Relaxed point defects in WC (P-6m2)

Each is one defect in a periodic cell, named by the atoms that it adds and removes. Nearby atoms may have rearranged, and its site needn't be the most stable one. Unless it was free, the lattice is the bulk crystal's, which may come from another functional.

One interstitial H atom (C16HW16), relaxed in r2SCAN with the lattice free:
33
Lattice="-4.3821 2.53 5.6704 4.3821 -2.53 5.6704 7.3054 2.5334 0" pbc="T T T"
C 2.922 1.691 1.397
C 5.822 1.702 1.402
W 0 0 2.81
W 2.92 0.002 2.812
W 4.38 2.535 2.815
C 4.382 -0.837 4.227
C -2.904 1.699 4.225
C -0.004 1.686 4.227
C 2.92 1.668 4.225
C 5.851 1.686 4.226
C 8.764 1.69 4.227
W 4.38 -2.471 5.647
W 2.919 0.001 5.647
W 5.848 0.001 5.647
W 8.758 0.007 5.647
W -1.461 2.534 5.647
W 1.41 2.505 5.647
W 4.433 2.504 5.647
W 7.308 2.531 5.647
H 2.922 3.377 5.647
C 4.382 -0.837 7.068
C -2.904 1.699 7.07
C -0.004 1.686 7.068
C 2.92 1.668 7.07
C 5.851 1.686 7.069
C 8.764 1.69 7.068
W 0 0 8.485
W 2.92 0.002 8.483
W 5.844 0.002 8.485
W 1.462 2.532 8.48
W 4.38 2.535 8.48
C 2.922 1.691 9.897
C 5.822 1.702 9.893
